Relaxed structures: amorphous Si16Te50Se34

A learned potential made each cell by melting and quenching, and DFT then relaxed it at 0 K.

A cell of the glass, with its volume free (34 Se, 16 Si and 50 Te atoms), relaxed in r2SCAN+rVV10:
100
Lattice="15.1308 0 0 0 15.1308 0 0 0 15.1308" pbc="T T T"
Se 13.155 2.586 0.324
Te 5.635 7.195 0.615
Se 5.268 2.249 0.693
Si 2.98 9.684 0.824
Te 1.729 14.766 0.805
Si 13.316 4.77 0.943
Si 7.269 3.246 1.24
Se 1.24 11.086 1.291
Se 8.985 1.79 1.619
Te 10.215 9.161 1.565
Se 13.528 8.716 1.718
Te 12.977 12.812 1.726
Se 2.196 7.745 1.775
Se 4.953 10.31 1.795
Te 4.642 12.866 1.943
Se 11.39 5.054 2.173
Si 0.541 9.192 2.344
Se 14.855 5.287 2.608
Te 7.531 15.05 2.617
Te 8.418 10.954 2.742
Si 4.777 3.066 2.759
Se 2.936 4.395 2.835
Se 6.645 4.285 3.2
Te 12.041 15.005 3.319
Se 0.397 1.58 3.484
Si 12.955 5.391 3.829
Si 13.26 8.956 3.956
Si 2.256 2.717 4.226
Se 4.168 1.469 4.291
Se 11.851 10.683 4.445
Te 8.141 8.843 4.492
Se 0.305 9.253 4.62
Te 5.928 12.825 4.989
Se 12.374 7.192 5.103
Te 4.117 7.262 5.14
Se 14.846 12.831 5.083
Te 10.103 1.892 5.224
Te 7.866 0.264 5.434
Si 14.737 2.476 5.416
Se 12.883 3.817 5.503
Si 13.24 14.399 5.493
Te 9.427 4.679 5.687
Te 5.382 9.652 5.774
Si 13.174 11.611 6.075
Se 1.451 3.56 6.199
Se 3.134 10.809 6.675
Te 7.05 3.999 6.765
Si 4.127 12.849 6.764
Se 2.476 14.466 6.751
Se 14.044 0.902 6.907
Te 8.98 10.22 6.85
Se 11.867 13.262 6.961
Se 14.008 10.103 7.591
Te 3.782 6.318 7.668
Te 1.154 7.259 7.937
Te 7.669 7.958 8.016
Te 10.791 1.707 8.225
Se 4.583 2.108 8.377
Te 10.372 7.171 8.425
Si 3.614 0.041 8.592
Te 8.233 0.865 8.786
Se 5.093 13.453 8.803
Te 7.063 5.048 9.347
Te 12.73 10.805 9.679
Se 13.617 3.6 9.761
Te 9.123 11.207 9.858
Te 2.4 10.791 10.178
Te 9.84 5.174 10.264
Te 14.133 13.07 10.345
Si 3.512 2.443 10.364
Se 2.197 4.318 10.387
Te 12.774 5.904 10.44
Te 1.145 8.283 10.423
Te 6.534 10.22 10.402
Se 2.386 0.455 10.497
Te 8.852 13.923 10.577
Te 12.223 1.759 10.849
Se 4.957 6.726 11.799
Se 4.883 2.937 12.123
Si 3.644 4.866 12.071
Te 0.888 12.055 12.098
Te 5.873 12.024 12.344
Te 10.654 9.059 12.567
Te 11.64 13.589 12.717
Te 8.306 0.972 12.93
Te 9.805 3.256 13.226
Te 14.711 2.497 13.434
Se 3.136 9.348 13.675
Si 4.005 7.249 13.822
Se 2.499 5.5 13.95
Te 13.689 6.226 14.012
Te 7.406 8.561 13.992
Te 10.974 6.861 14.148
Se 7.355 11.034 14.247
Te 3.535 13.262 14.426
Te 9.511 14.126 14.437
Te 7.806 4.816 14.46
Te 13.818 14.085 14.567
Te 11.179 10.9 14.736
Te 1.924 2.108 14.803

A cell of the glass, with its volume free (34 Se, 16 Si and 50 Te atoms), relaxed in r2SCAN+rVV10:
100
Lattice="14.9576 0 0 0 14.9576 0 0 0 14.9576" pbc="T T T"
Si 11.591 0.313 0.066
Se 9.38 0.921 0.159
Te 0.424 14.089 0.18
Se 12.952 2.093 0.525
Te 2.705 12.012 0.984
Se 8.31 12.379 1.153
Se 12.886 5.759 1.484
Se 11.687 13.711 1.739
Se 5.521 14.663 1.716
Te 9.684 4.707 1.783
Se 4.973 10.838 1.814
Si 9.454 14.264 1.767
Se 1.03 3.321 1.973
Te 3.404 4.419 2.147
Te 7.124 3.713 2.2
Se 14.943 10.38 2.24
Si 6.323 12.591 2.285
Te 8.779 8.746 2.451
Te 12.516 9.553 2.509
Te 3.251 14.434 2.847
Si 13.107 7.192 3.245
Te 6.336 7.789 3.262
Te 11.441 3.38 3.424
Se 8.782 0.26 3.725
Si 1.101 2.32 3.999
Se 0.288 7.106 4.049
Se 14.934 0.342 4.16
Si 0.491 9.376 4.222
Te 3.635 1.979 4.417
Te 6.715 5.295 4.46
Se 6.592 12.238 4.509
Se 10.392 11.856 4.62
Se 11.459 7.173 4.819
Se 2.615 9.808 4.921
Si 8.595 13.258 4.873
Se 0.098 3.437 5.731
Te 11.337 4.81 5.801
Se 14.218 10.37 5.892
Te 8.171 9.127 6.007
Se 11.833 1.085 6.06
Si 14.114 1.36 6.092
Te 7.113 2.507 6.46
Se 2.038 13.056 6.523
Si 1.379 10.879 6.551
Si 10.342 12.025 6.914
Te 5.714 0.156 7.041
Te 3.203 1.275 7.109
Se 8.746 13.675 7.114
Te 3.423 4.627 7.256
Te 6.962 7.112 7.517
Te 3.529 7.352 7.496
Te 5.349 11.405 7.661
Se 9.935 9.953 7.783
Se 12.285 12.655 7.93
Si 12.147 -0.001 8.081
Te 13.953 7.336 8.156
Te 14.598 0.602 8.431
Si 3.132 12.291 8.411
Te 5.868 3.91 8.53
Se 1.727 10.466 8.786
Te 9.337 6.184 8.868
Te 10.054 3.237 9.085
Se 0.136 5.326 9.393
Se 10.675 0.535 9.64
Se 3.065 13.885 10.08
Te 3.286 7.577 10.304
Te 6.111 10.691 10.319
Si 13.31 8.175 10.413
Te 8.631 11.811 10.449
Te 5.54 14.571 10.355
Te 2.308 3.043 10.502
Se 12.06 10.076 10.451
Te 8.071 2.776 10.943
Te 4.251 5.126 11.116
Te 7.561 6.819 11.064
Si 13.917 5.121 11.378
Se 12.107 6.505 11.413
Se 14.695 12.709 11.352
Te 13.072 2.764 11.488
Se 0.14 8.877 11.703
Se 8.411 14 11.844
Si 13.751 10.705 11.871
Te 1.159 1.813 12.664
Te 8.514 4.844 12.745
Se 12.041 14.489 12.928
Te 9.36 9.871 13.004
Te 6.146 13.897 13.035
Te 3.139 11.023 13.288
Si 13.835 13.157 13.449
Te 0.396 5.509 13.473
Te 6.687 10.346 13.48
Te 5.389 2.457 13.672
Te 11.644 3.48 13.764
Te 3.299 8.356 13.809
Te 3.345 0.602 14
Te 6.079 7.646 13.988
Se 13.075 11.054 14.009
Te 3.82 4.647 14.36
Te 13.925 7.463 14.74
Te 9.464 7.751 14.906

A cell of the glass, with its volume free (34 Se, 16 Si and 50 Te atoms), relaxed in r2SCAN+rVV10:
100
Lattice="15.0172 0 0 0 15.0172 0 0 0 15.0172" pbc="T T T"
Te 14.433 8.526 0.776
Te 7.818 9.399 0.772
Se 0.627 1.086 0.862
Te 3.634 3.535 1.03
Si 14.243 2.882 1.076
Te 11.845 11.644 1.253
Te 9.137 12.559 1.32
Se 12.101 2.191 1.466
Se 0.952 12.867 1.497
Te 5.767 1.827 1.592
Te 2.26 10.62 1.786
Se 6.032 12.757 1.872
Te 9.277 0.204 2.192
Se 12.165 5.615 2.196
Te 6.576 5.785 2.206
Te 4.786 8.032 2.287
Si 1.836 2.398 2.378
Te 9.017 7.712 2.56
Si 12.967 7.715 2.714
Se 0.17 3.886 2.885
Te 2.291 7.002 2.877
Te 4.38 14.908 3.08
Se 11.276 9.118 3.325
Si 0.19 12.928 3.632
Te 13.451 14.731 3.644
Se 2.638 1.533 4.284
Se 14.491 10.846 4.278
Te 8.751 3.895 4.363
Te 8.329 11.289 4.51
Te 14.468 7.257 4.698
Te 6.171 3.2 4.981
Te 9.445 13.789 5.172
Te 2.901 5.695 5.281
Se 1.808 13.268 5.252
Se 12.609 3.01 5.481
Te 5.492 6.77 5.591
Te 12.121 13.714 5.858
Te 8.742 6.907 6.044
Te 6.038 11.233 5.959
Si 0.969 11.285 5.956
Te 6.4 0.633 6.088
Te 12.484 5.658 6.098
Se 2.639 9.767 6.346
Si 13.454 2.497 7.488
Te 5.592 4.704 7.467
Se 14.624 0.506 7.583
Te 9.679 4.783 7.655
Te 12.155 8.332 7.745
Te 8.542 1.258 7.804
Te 9.403 8.893 7.919
Se 14.956 11.311 8.001
Te 6.249 9.472 8.107
Se 0.114 3.894 8.206
Se 0.743 7.52 8.263
Si 1.496 9.681 8.324
Se 3.221 1.649 8.354
Si 0.979 1.861 8.795
Te 10.706 12.056 8.771
Se 11.711 2.503 9.024
Te 8.127 13.137 9.099
Te 4.22 6.76 9.432
Te 12.387 6.595 9.959
Se 2.905 10.18 10.053
Te 9.254 5.39 10.319
Si 14.724 7.421 10.283
Te 6.764 11.097 10.406
Te 12.385 13.391 10.442
Si 3.189 0.943 10.528
Te 7.869 1.376 10.452
Te 2.661 4.837 10.523
Se 4.007 13.848 10.673
Te 6.952 3.949 10.856
Se 0.995 1.35 11.035
Te 12.924 3.269 11.172
Se 14.379 9.506 11.185
Te 6.103 7.59 11.471
Se 0.827 6.12 11.797
Si 1.471 10.019 11.835
Te 9.428 10.891 12.125
Se 4.422 1.975 12.178
Si 4.769 14.77 12.629
Se 11.855 1.442 12.661
Te 12.24 11.86 12.839
Se 1.442 11.927 13.074
Se 6.812 14.006 13.273
Te 8.949 8.531 13.381
Se 2.314 8.584 13.423
Te 4.871 6.55 13.651
Se 5.065 10.889 13.816
Se 10.578 4.727 14.041
Se 12.704 7.646 14.071
Se 14.33 4.304 14.306
Si 2.865 10.619 14.34
Si 10.966 2.51 14.504
Te 6.902 4.865 14.536
Se 3.537 14.289 14.484
Te 12.462 13.882 14.688
Si 5.386 12.971 14.789
Se 8.971 1.502 14.881
Si 12.498 5.572 14.951

A cell of the glass, with its volume free (34 Se, 16 Si and 50 Te atoms), relaxed in r2SCAN+rVV10:
100
Lattice="15.0741 0 0 0 15.0741 0 0 0 15.0741" pbc="T T T"
Se 1.762 6.748 0.344
Si 0.647 8.756 0.269
Te 5.534 4.108 0.513
Te 9.742 4.587 0.48
Te 5.2 13.475 0.539
Te 2.576 1.444 0.954
Si 9.549 9.503 0.953
Se 13.718 0.794 1.54
Te 9.706 1.997 1.477
Se 11.327 8.232 1.708
Si 14.787 11.691 1.848
Se 1.467 13.169 1.829
Se 1.411 3.501 1.962
Te 4.441 9.086 1.951
Se 6.479 1.536 2.331
Se 8.535 10.945 2.27
Se 0.053 9.48 2.391
Te 6.621 5.812 2.451
Si 14.759 2.323 2.921
Si 14.883 14.395 2.863
Te 9.791 14.008 3.156
Te 4.108 0.999 3.262
Te 10.061 6.73 3.323
Te 4.247 11.404 3.358
Se 13.537 12.642 3.508
Se 13.264 3.85 3.745
Te 14.936 5.894 3.672
Te 2.869 7.639 3.737
Te 7.343 14.679 4.02
Te 4.497 5.335 4.084
Te 11.256 1.333 4.372
Se 0.485 0.78 4.477
Te 6.375 10.754 5.029
Se 9.376 2.734 5.07
Te 10.355 8.794 5.195
Te 1.552 4.827 5.585
Te 5.827 2.083 6.143
Te 11.138 12.572 6.212
Te 13.542 9.296 6.346
Se 1.436 12.153 6.27
Se 8.154 5.709 6.468
Se 4.635 7.444 6.85
Te 8.256 12.515 6.798
Te 11.896 0.405 7.037
Se 5.472 12.03 7.031
Si 9.414 7.524 7.113
Te 1.06 9.763 7.207
Se 3.075 14.99 7.346
Te 3.983 3.504 7.622
Si 6.63 6.845 7.775
Te 11.269 3.081 7.901
Se 0.254 2.223 8.005
Te 1.725 6.301 8.01
Se 7.744 8.841 7.965
Te 7.891 1.743 8.103
Te 11.958 10.74 8.112
Si 1.728 13.332 8.172
Si 2.414 1.72 8.553
Te 4.343 9.388 8.563
Se 11.054 7.106 8.661
Te 14.341 5.844 9.125
Se 14.906 13.939 9.331
Te 8.848 12.55 9.561
Si 14.685 3.455 9.823
Se 2.857 12.264 9.85
Te 6.212 5.665 9.97
Te 10.347 14.815 9.981
Se 8.607 4.905 10.294
Te 6.376 1.722 10.372
Te 12.308 2.845 10.467
Si 9.724 6.907 10.529
Te 2.73 8.367 10.644
Se 2.677 1.422 10.82
Si 0.885 12.697 10.914
Te 8.328 8.907 11.131
Se 14.607 10.965 11.549
Si 1.131 2.937 11.571
Te 6.167 14.319 11.659
Te 11.799 13.614 12.05
Se 14.941 7.477 12.324
Se 2.368 4.694 12.426
Te 5.167 10.856 12.383
Te 11.18 6.691 12.554
Te 4.583 8.158 12.653
Se 1.354 13.616 12.96
Si 9.536 8.491 13.271
Te 15.037 1.796 13.489
Si 0.72 5.773 13.588
Si 0.287 11.679 13.584
Te 7.621 4.377 13.796
Te 13.822 4.212 14.045
Te 9.951 13.833 14.022
Se 10.542 10.364 14.113
Te 6.476 0.399 14.19
Se 13.784 8.381 14.194
Se 10.601 1.246 14.256
Se 1.965 10.39 14.421
Te 6.553 11.221 14.817
Se 8.112 7.994 15.007
Se 13.597 12.005 14.991

A cell of the glass, with its volume free (34 Se, 16 Si and 50 Te atoms), relaxed in r2SCAN+rVV10:
100
Lattice="15.0732 0 0 0 15.0732 0 0 0 15.0732" pbc="T T T"
Se 4.331 8.018 0.045
Si 5.712 9.821 0.119
Se 12.271 12.796 0.263
Te 4.062 0.912 0.413
Te 10.126 4.987 0.566
Te 5.96 4.749 0.865
Te 2.218 9.286 0.877
Te 11.014 1.117 1.094
Te 11.958 10.505 1.449
Si 11.079 13.856 1.892
Te 0.894 3.439 2.13
Se 5.679 10.899 2.13
Se 9.049 12.814 2.225
Se 8.7 8.673 2.276
Te 14.564 0.333 2.451
Te 14.611 10.094 2.484
Se 2.399 12.59 2.704
Te 13.235 7.626 2.782
Te 2.35 5.667 2.851
Te 6.96 1.249 3.05
Te 11.32 5.038 3.151
Si 6.746 9.206 3.242
Te 9.655 1.836 3.523
Te 6.282 3.898 3.487
Se 5.345 7.386 3.531
Si 1.34 14.345 3.764
Se 12.016 13.45 3.965
Se 2.92 0.862 4.189
Si 9.95 12.523 4.325
Te 13.377 1.385 4.845
Te 14.055 4.062 4.806
Si 2.507 12.031 4.949
Te 3.577 4.475 5.021
Te 9.407 5.768 5.038
Te 2.216 9.51 5.013
Se 10.215 10.398 5.131
Se 6.904 9.891 5.419
Te 12.88 7.732 5.607
Se 8.459 13.646 5.641
Si 5.602 8.03 5.707
Se 0.667 13.231 5.667
Se 4.405 12.793 5.979
Si 3.769 15.011 6.091
Te 8.908 3.306 6.173
Te 12.601 10.342 6.201
Te 1.105 5.37 6.277
Se 5.609 1.171 6.681
Se 6.517 6.314 6.857
Se 3.701 8.57 6.884
Te 11.465 2.079 7.521
Se 11.544 13.612 7.459
Si 9.321 13.106 7.681
Se 2.331 0.482 7.792
Te 0.12 8.756 8.108
Te 12.299 4.634 8.184
Se 8.935 10.993 8.417
Si 4.216 1.567 8.491
Te 13.936 0.876 8.772
Te 3.94 4.095 8.833
Te 1.206 4.27 8.848
Se 8.06 14.317 9.145
Se 9.227 7.091 9.166
Te 6.716 7.527 9.226
Si 12.606 13.906 9.53
Se 7.682 3.576 9.593
Se 14.011 12.166 9.825
Te 13.565 7.416 9.934
Si 7.761 12.2 9.97
Te 1.597 9.989 10.124
Se 5.577 11.563 10.11
Si 9.224 5.14 10.339
Se 5.034 0.637 10.391
Se 11.374 4.458 10.583
Te 11.542 9.145 10.665
Te 1.368 14.077 10.93
Se 11.123 14.431 11.107
Te 14.24 2.418 11.298
Te 3.204 8.132 11.305
Te 2.774 1.333 11.461
Si 7.424 3.365 11.872
Se 6.702 8.495 12.087
Si 6.459 10.731 12.053
Se 8.492 11.834 12.096
Te 12.918 11.074 12.158
Te 8.315 1.116 12.411
Se 8.559 5.256 12.532
Se 5.308 3.601 12.746
Te 1.736 6.246 12.718
Te 12.381 1.055 12.833
Te 0.434 13.618 13.503
Te 0.604 10.913 13.742
Se 5.109 11.479 13.748
Te 11.677 9.23 14.088
Te 13.9 3.356 14.154
Te 12.338 5.661 14.185
Te 0.362 7.528 14.714
Si 5.777 2.543 14.751
Te 1.98 2.577 14.756
Te 7.865 8.562 14.756
Se 7.738 1.363 14.91

A cell of the glass, with its volume free (34 Se, 16 Si and 50 Te atoms), relaxed in r2SCAN+rVV10:
100
Lattice="14.9905 0 0 0 14.9905 0 0 0 14.9905" pbc="T T T"
Te 1.854 0.862 0.031
Te 0.298 6.419 0.138
Se 9.383 6.955 0.434
Te 11.766 7.962 0.521
Te 2.587 10.018 0.466
Se 9.055 1.312 0.584
Se 11.763 3.383 0.648
Te 5.552 11.45 1.025
Te 14.98 9.209 1.174
Te 3.242 6.443 1.345
Si 10.599 14.803 1.414
Se 9.507 12.831 1.756
Te 13.855 3.704 2.045
Si 10.187 2.558 2.132
Se 7.365 9.853 2.058
Se 5.292 2.153 2.173
Te 0.335 0.921 2.495
Se 5.599 6.004 2.545
Te 10.97 9.26 3.118
Se 8.895 3.942 3.248
Te 13.752 11.921 3.244
Te 1.112 13.342 3.319
Se 11.177 0.857 3.367
Si 4.836 4.05 3.39
Te 14.373 7.028 3.607
Te 4.511 11.507 3.826
Te 2.348 4.174 3.872
Te 9.702 7.124 4.241
Si 6.645 10.242 4.186
Si 5.558 1.445 4.323
Se 7.344 14.971 4.307
Te 1.765 8.203 4.488
Te 11.319 4.83 4.686
Se 3.668 0.385 5.11
Se 5.781 3.46 5.398
Se 6.396 8.322 5.465
Se 8.219 11.287 5.52
Si 2.45 2.288 5.607
Te 14.984 1.757 5.885
Te 13.342 12.879 5.895
Te 13.477 6.087 6.044
Se 3.679 10.259 6.25
Te 1.291 11.231 6.198
Si 8.084 0.46 6.391
Te 2.312 6.486 6.594
Se 8.921 2.564 6.745
Se 9.921 7.969 6.729
Si 8.074 9.322 6.658
Se 11.899 11.082 6.875
Se 9.777 14.018 6.974
Se 2.916 2.988 7.787
Te 13.856 9.538 7.85
Se 6.329 0.472 7.867
Se 12.082 2.019 8.055
Si 0.684 2.596 8.175
Si 10.673 0.318 8.659
Si 7.796 2.029 8.675
Te 1.482 7.939 8.806
Te 1.269 12.124 8.843
Se 14.459 4.451 8.852
Te 3.333 13.902 8.922
Se 8.271 5.353 8.999
Te 7.425 9.459 9.145
Te 5.513 12.143 9.118
Te 3.829 9.721 9.201
Se 6.498 3.79 9.266
Te 12.146 8.302 9.641
Se 0.47 0.935 9.739
Se 12.162 14.018 9.841
Si 13.168 1.102 9.888
Te 9.188 11.467 9.968
Se 9.165 1.114 10.233
Si 7.903 5.987 11.171
Te 5.421 6.49 11.164
Te 14.314 4.178 11.43
Te 12.028 10.279 11.601
Se 9.135 7.805 11.697
Se 12.625 2.182 11.788
Te 3.285 9.91 12.024
Te 14.801 9.856 11.989
Si 8.162 12.105 12.235
Te 0.785 12.416 12.164
Te 5.754 12.874 12.208
Te 3.448 1.117 12.332
Te 2.65 4.079 12.555
Te 1.366 6.697 12.563
Se 8.705 4.485 12.711
Te 5.66 8.729 12.771
Se 9.639 13.734 12.893
Te 5.971 1.678 13.192
Se 12.173 6.385 13.247
Si 9.943 6.333 13.3
Se 8.599 10.537 13.878
Te 0.479 3.433 14.625
Te 4.548 4.566 14.595
Si 9.98 12.209 14.577
Te 12.45 11.726 14.651
Te 6.133 14.191 14.753
Te 12.584 14.515 14.819
Te 1.591 12.6 14.919
